Relaxed crystal structures

LaBi5S8 (Pm), relaxed in r2SCAN+rVV10:
{"group": "Pm", "cell": {"a": 7.748, "b": 4.02, "c": 12.285, "beta": 102.03}, "sites": [["Bi", "1a", 0, 0, 0], ["Bi", "1b", 0.4869, 0.5, -0.0177], ["S", "1a", 0.6659, 0, 0.1252], ["S", "1b", 0.1939, 0.5, 0.1413], ["La", "1a", 0.4146, 0, 0.2875], ["Bi", "1b", 0.9078, 0.5, 0.2779], ["S", "1a", 0.0984, 0, 0.3879], ["S", "1b", 0.6404, 0.5, 0.3837], ["S", "1a", 0.2478, 0, 0.8784], ["S", "1b", 0.8428, 0.5, 0.859], ["Bi", "1a", 0.5635, 0, 0.7308], ["Bi", "1b", 0.0408, 0.5, 0.6984], ["S", "1a", 0.8328, 0, 0.6107], ["S", "1b", 0.3955, 0.5, 0.6129]]}

NaBi12AlTe21 (P3), relaxed in r2SCAN+rVV10:
{"group": "P3", "cell": {"a": 11.54, "c": 10.588}, "sites": [["Te", "1a", 0, 0, 0], ["Te", "3d", 0.29, 0.8501, -0.0054], ["Te", "3d", 0.7155, 0.1438, -0.0061], ["Al", "1b", "1/3", "2/3", 0.3803], ["Bi", "3d", 0.6209, 0.53, 0.1818], ["Bi", "3d", 0.0524, 0.8118, 0.1771], ["Te", "1c", "2/3", "1/3", 0.3427], ["Te", "3d", 0.3829, 0.4689, 0.3564], ["Te", "3d", 0.9488, 0.1859, 0.3453], ["Na", "1c", "2/3", "1/3", 0.8024], ["Bi", "3d", 0.3884, 0.4676, 0.7949], ["Bi", "3d", 0.9662, 0.2076, 0.8052], ["Te", "1b", "1/3", "2/3", 0.6418], ["Te", "3d", 0.6232, 0.5331, 0.6359], ["Te", "3d", 0.0378, 0.8072, 0.6407]]}

Ca2Bi12Se21 (R-3), relaxed in r2SCAN+rVV10:
{"group": "R-3", "cell": {"a": 10.936, "c": 29.036}, "sites": [["Se", "3a", 0, 0, 0], ["Se", "18f", 0.2885, 0.8574, 0.0011], ["Ca", "6c", 0, 0, 0.3962], ["Bi", "18f", 0.6145, 0.5225, 0.0677], ["Bi", "18f", 0.0453, 0.806, 0.0662], ["Se", "6c", 0, 0, 0.2123], ["Se", "18f", 0.3813, 0.4723, 0.1191], ["Se", "18f", 0.9554, 0.1916, 0.1198]]}

Ba2Bi12Te21 (R-3), relaxed in r2SCAN+rVV10:
{"group": "R-3", "cell": {"a": 11.817, "c": 31.353}, "sites": [["Te", "3a", 0, 0, 0], ["Te", "18f", 0.2873, 0.8625, -0.0011], ["Ba", "6c", 0, 0, 0.4028], ["Bi", "18f", 0.6159, 0.5193, 0.0655], ["Bi", "18f", 0.04, 0.806, 0.0654], ["Te", "6c", 0, 0, 0.2146], ["Te", "18f", 0.3865, 0.4491, 0.1234], ["Te", "18f", 0.956, 0.1924, 0.1186]]}

CaBi12BeTe21 (R3), relaxed in vdW-DF-cx:
{"group": "R3", "cell": {"a": 11.475, "c": 30.622}, "sites": [["Te", "3a", 0, 0, 0], ["Te", "9b", 0.2897, 0.8502, -0.0007], ["Te", "9b", 0.7147, 0.1414, -0.0005], ["Be", "3a", 0, 0, 0.4339], ["Ca", "3a", 0, 0, 0.6045], ["Bi", "9b", 0.6186, 0.5279, 0.0646], ["Bi", "9b", 0.0565, 0.8146, 0.0649], ["Bi", "9b", 0.3828, 0.4741, 0.9294], ["Bi", "9b", 0.9641, 0.204, 0.9339], ["Te", "3a", 0, 0, 0.2069], ["Te", "3a", 0, 0, 0.7881], ["Te", "9b", 0.3773, 0.4881, 0.1201], ["Te", "9b", 0.9449, 0.1848, 0.1228], ["Te", "9b", 0.6212, 0.5239, 0.8755], ["Te", "9b", 0.042, 0.8087, 0.8751]]}

Bi26ThSe19S3 (R3), relaxed in vdW-DF-cx:
{"group": "R3", "cell": {"a": 11.357, "c": 38.949}, "sites": [["Se", "3a", 0, 0, 0], ["Se", "9b", 0.2827, 0.8542, -0.0017], ["Se", "9b", 0.712, 0.1535, 0], ["Se", "3a", 0, 0, 0.1526], ["Bi", "9b", 0.2813, 0.8543, 0.1423], ["Bi", "9b", 0.7162, 0.1432, 0.1414], ["Bi", "3a", 0, 0, 0.8528], ["Bi", "9b", 0.2858, 0.8568, 0.8541], ["Bi", "9b", 0.7181, 0.1437, 0.8534], ["Bi", "3a", 0, 0, 0.2857], ["Bi", "9b", 0.284, 0.8561, 0.2848], ["Bi", "9b", 0.717, 0.1442, 0.2857], ["Th", "3a", 0, 0, 0.7151], ["Bi", "9b", 0.2865, 0.8581, 0.7119], ["Bi", "9b", 0.7133, 0.1411, 0.7113], ["Se", "3a", 0, 0, 0.4163], ["S", "9b", 0.2829, 0.8559, 0.4124], ["Se", "9b", 0.7146, 0.1444, 0.4166], ["Se", "3a", 0, 0, 0.5797], ["Se", "9b", 0.294, 0.8615, 0.5801], ["Se", "9b", 0.713, 0.1406, 0.5802]]}

PbBi25MnThSe18S3 (P1), relaxed in r2SCAN+rVV10:
{"group": "P1", "cell": {"a": 11.158, "b": 11.16, "c": 15.289, "alpha": 90.08, "beta": 68.65, "gamma": 120.09}, "sites": [["Se", "1a", 0, 0, 0], ["Se", "1a", 0.291, 0.8467, -0.0072], ["Se", "1a", 0.1615, 0.4436, -0.0081], ["Se", "1a", 0.5647, 0.719, -0.0066], ["Se", "1a", 0.7129, 0.1506, 0.0017], ["Se", "1a", 0.8503, 0.5618, 0.0029], ["Se", "1a", 0.4352, 0.2834, 0.003], ["Bi", "1a", 0.7149, 0.8565, 0.4307], ["Bi", "1a", 0.9999, 0.7132, 0.4317], ["Bi", "1a", 0.8556, 0.2842, 0.4318], ["Bi", "1a", 0.2858, 0.5707, 0.4296], ["Bi", "1a", 0.4276, 0.9986, 0.4322], ["Bi", "1a", 0.5734, 0.4292, 0.4293], ["Bi", "1a", 0.1461, 0.1414, 0.4283], ["Bi", "1a", 0.2978, 0.1498, 0.5576], ["Bi", "1a", 0.5811, 0.0028, 0.5591], ["Bi", "1a", 0.4392, 0.5757, 0.5573], ["Bi", "1a", 0.8686, 0.863, 0.5582], ["Bi", "1a", 0.0124, 0.2882, 0.5563], ["Bi", "1a", 0.1527, 0.7169, 0.5592], ["Bi", "1a", 0.7238, 0.4333, 0.559], ["Mn", "1a", 0.4203, 0.7096, 0.8669], ["Pb", "1a", 0.7111, 0.5718, 0.8544], ["Bi", "1a", 0.5762, 0.1382, 0.8557], ["Bi", "1a", 1.0039, 0.4339, 0.856], ["Bi", "1a", 0.1483, 0.8597, 0.8571], ["Bi", "1a", 0.29, 0.2993, 0.8572], ["Bi", "1a", 0.8527, 0.993, 0.8583], ["Th", "1a", 0.5766, 0.2884, 0.1357], ["Bi", "1a", 0.8722, 0.1503, 0.1285], ["Bi", "1a", 0.7242, 0.7227, 0.1275], ["Bi", "1a", 0.1554, 0.0025, 0.1278], ["Bi", "1a", 0.2973, 0.4352, 0.1286], ["Bi", "1a", 0.4371, 0.8586, 0.1278], ["Bi", "1a", 0.0095, 0.5762, 0.129], ["Se", "1a", 0.174, 0.5857, 0.2414], ["Se", "1a", 0.885, 0.7275, 0.2394], ["Se", "1a", 0.0345, 0.157, 0.2392], ["Se", "1a", 0.606, 0.8772, 0.2392], ["S", "1a", 0.4686, 0.4505, 0.2269], ["S", "1a", 0.3233, 0.0184, 0.2274], ["S", "1a", 0.7555, 0.3047, 0.2273], ["Se", "1a", 0.8389, 0.408, 0.7456], ["Se", "1a", 0.1216, 0.2765, 0.7511], ["Se", "1a", 0.9855, 0.8575, 0.7475], ["Se", "1a", 0.4071, 0.1301, 0.7503], ["Se", "1a", 0.5292, 0.5697, 0.7579], ["Se", "1a", 0.6719, 0.9665, 0.7607], ["Se", "1a", 0.2688, 0.7042, 0.7602]]}

PbBi25MnThTe7Se11S3 (P1), relaxed in r2SCAN+rVV10:
{"group": "P1", "cell": {"a": 11.373, "b": 11.374, "c": 15.38, "alpha": 90.09, "beta": 68.25, "gamma": 120.07}, "sites": [["Se", "1a", 0, 0, 0], ["Se", "1a", 0.2899, 0.8488, -0.0078], ["Se", "1a", 0.165, 0.4567, -0.0082], ["Se", "1a", 0.5587, 0.7207, -0.0061], ["Se", "1a", 0.7035, 0.1526, 0.0039], ["Se", "1a", 0.8453, 0.5631, 0.0035], ["Se", "1a", 0.433, 0.2908, 0.0042], ["Bi", "1a", 0.7181, 0.8633, 0.4185], ["Bi", "1a", 0.0048, 0.7212, 0.4183], ["Bi", "1a", 0.8612, 0.2917, 0.4194], ["Bi", "1a", 0.287, 0.5745, 0.4209], ["Bi", "1a", 0.433, 0.0064, 0.4181], ["Bi", "1a", 0.5746, 0.4355, 0.4194], ["Bi", "1a", 0.148, 0.1496, 0.4202], ["Bi", "1a", 0.3047, 0.1558, 0.5419], ["Bi", "1a", 0.5884, 0.0124, 0.5406], ["Bi", "1a", 0.4461, 0.5849, 0.5422], ["Bi", "1a", 0.875, 0.8707, 0.5406], ["Bi", "1a", 0.0142, 0.2956, 0.5433], ["Bi", "1a", 0.1612, 0.7276, 0.5408], ["Bi", "1a", 0.7328, 0.4432, 0.5405], ["Mn", "1a", 0.4088, 0.7101, 0.8808], ["Bi", "1a", 0.7038, 0.5732, 0.8615], ["Bi", "1a", 0.5652, 0.1383, 0.8643], ["Bi", "1a", 1.0005, 0.4373, 0.8625], ["Bi", "1a", 0.1415, 0.8587, 0.8645], ["Bi", "1a", 0.2797, 0.2923, 0.8636], ["Bi", "1a", 0.8452, 0.9973, 0.8647], ["Th", "1a", 0.5738, 0.2923, 0.136], ["Pb", "1a", 0.8667, 0.154, 0.1302], ["Bi", "1a", 0.7198, 0.7278, 0.1281], ["Bi", "1a", 0.1489, 0.0083, 0.1288], ["Bi", "1a", 0.2932, 0.4377, 0.1293], ["Bi", "1a", 0.4335, 0.8633, 0.129], ["Bi", "1a", 0.0043, 0.577, 0.1286], ["Se", "1a", 0.1705, 0.5896, 0.2377], ["Se", "1a", 0.8839, 0.7351, 0.2352], ["Se", "1a", 0.0423, 0.1622, 0.2378], ["Se", "1a", 0.5949, 0.87, 0.2373], ["S", "1a", 0.4688, 0.4564, 0.2226], ["S", "1a", 0.324, 0.0235, 0.2236], ["S", "1a", 0.7506, 0.3196, 0.2263], ["Te", "1a", 0.8387, 0.4236, 0.7388], ["Te", "1a", 0.1255, 0.2814, 0.7395], ["Te", "1a", 0.9804, 0.8538, 0.7398], ["Te", "1a", 0.4089, 0.1367, 0.7395], ["Te", "1a", 0.5425, 0.5752, 0.7486], ["Te", "1a", 0.6772, 0.9758, 0.7497], ["Te", "1a", 0.2771, 0.7105, 0.7473]]}

Bi26ThTe11Se8S3 (R3), relaxed in vdW-DF-cx:
{"group": "R3", "cell": {"a": 11.594, "c": 40.116}, "sites": [["Se", "3a", 0, 0, 0], ["Se", "9b", 0.2784, 0.849, -0.0025], ["Se", "9b", 0.7116, 0.1562, -0.0013], ["Se", "3a", 0, 0, 0.1494], ["Bi", "9b", 0.2861, 0.8603, 0.1401], ["Bi", "9b", 0.7145, 0.1464, 0.1389], ["Bi", "3a", 0, 0, 0.8496], ["Bi", "9b", 0.2819, 0.8541, 0.8493], ["Bi", "9b", 0.7135, 0.1399, 0.8481], ["Bi", "3a", 0, 0, 0.2871], ["Bi", "9b", 0.2839, 0.8566, 0.2864], ["Bi", "9b", 0.7174, 0.1456, 0.2873], ["Th", "3a", 0, 0, 0.7121], ["Bi", "9b", 0.2861, 0.8635, 0.7078], ["Bi", "9b", 0.72, 0.1413, 0.7079], ["Te", "3a", 0, 0, 0.4159], ["S", "9b", 0.2837, 0.8534, 0.4083], ["Te", "9b", 0.7131, 0.1449, 0.4166], ["Te", "3a", 0, 0, 0.5767], ["Te", "9b", 0.2925, 0.8607, 0.5768], ["Te", "9b", 0.7135, 0.1408, 0.5771]]}

Pb2Bi23MnThTeSe18S3 (P1), relaxed in r2SCAN+rVV10:
{"group": "P1", "cell": {"a": 11.193, "b": 11.189, "c": 15.206, "alpha": 90.1, "beta": 68.33, "gamma": 120.09}, "sites": [["Se", "1a", 0, 0, 0], ["Se", "1a", 0.2939, 0.8571, -0.0102], ["Se", "1a", 0.1664, 0.4521, -0.0109], ["Se", "1a", 0.5648, 0.7224, -0.0068], ["Se", "1a", 0.7063, 0.1519, 0.0035], ["Se", "1a", 0.8425, 0.5635, 0.0033], ["Se", "1a", 0.4328, 0.2889, 0.0025], ["Te", "1a", 0.6917, 0.8513, 0.4599], ["Bi", "1a", 0.9948, 0.7157, 0.436], ["Bi", "1a", 0.8501, 0.2845, 0.4374], ["Bi", "1a", 0.2792, 0.571, 0.4394], ["Bi", "1a", 0.4237, 0.0016, 0.4375], ["Bi", "1a", 0.5634, 0.4319, 0.4374], ["Bi", "1a", 0.1377, 0.1431, 0.4375], ["Bi", "1a", 0.291, 0.1494, 0.5654], ["Bi", "1a", 0.5683, 0.0097, 0.5718], ["Bi", "1a", 0.422, 0.568, 0.5729], ["Bi", "1a", 0.8661, 0.8628, 0.5688], ["Bi", "1a", 0.0033, 0.2897, 0.5653], ["Bi", "1a", 0.1467, 0.7205, 0.5645], ["Bi", "1a", 0.7191, 0.4347, 0.5629], ["Mn", "1a", 0.4159, 0.7116, 0.8713], ["Bi", "1a", 0.706, 0.5715, 0.8609], ["Bi", "1a", 0.5644, 0.1348, 0.8631], ["Bi", "1a", 0.0018, 0.4394, 0.8619], ["Bi", "1a", 0.1468, 0.8609, 0.865], ["Bi", "1a", 0.2802, 0.3005, 0.8651], ["Bi", "1a", 0.842, 0.9924, 0.8646], ["Th", "1a", 0.5713, 0.2892, 0.1385], ["Pb", "1a", 0.863, 0.1569, 0.1372], ["Bi", "1a", 0.7174, 0.7274, 0.1349], ["Bi", "1a", 0.1416, 0.0015, 0.1353], ["Bi", "1a", 0.288, 0.4338, 0.1381], ["Bi", "1a", 0.4296, 0.8572, 0.1377], ["Pb", "1a", 0.995, 0.5741, 0.1406], ["Se", "1a", 0.1731, 0.5851, 0.2516], ["Se", "1a", 0.8731, 0.7388, 0.2489], ["Se", "1a", 0.0388, 0.1619, 0.2475], ["Se", "1a", 0.5893, 0.8691, 0.2467], ["S", "1a", 0.463, 0.4521, 0.2317], ["S", "1a", 0.317, 0.0163, 0.2321], ["S", "1a", 0.7296, 0.3039, 0.2395], ["Se", "1a", 0.8335, 0.4224, 0.7515], ["Se", "1a", 0.1192, 0.2812, 0.754], ["Se", "1a", 0.9686, 0.8483, 0.7536], ["Se", "1a", 0.4013, 0.1287, 0.7529], ["Se", "1a", 0.5363, 0.5712, 0.7615], ["Se", "1a", 0.6693, 0.9699, 0.763], ["Se", "1a", 0.2684, 0.7054, 0.7621]]}
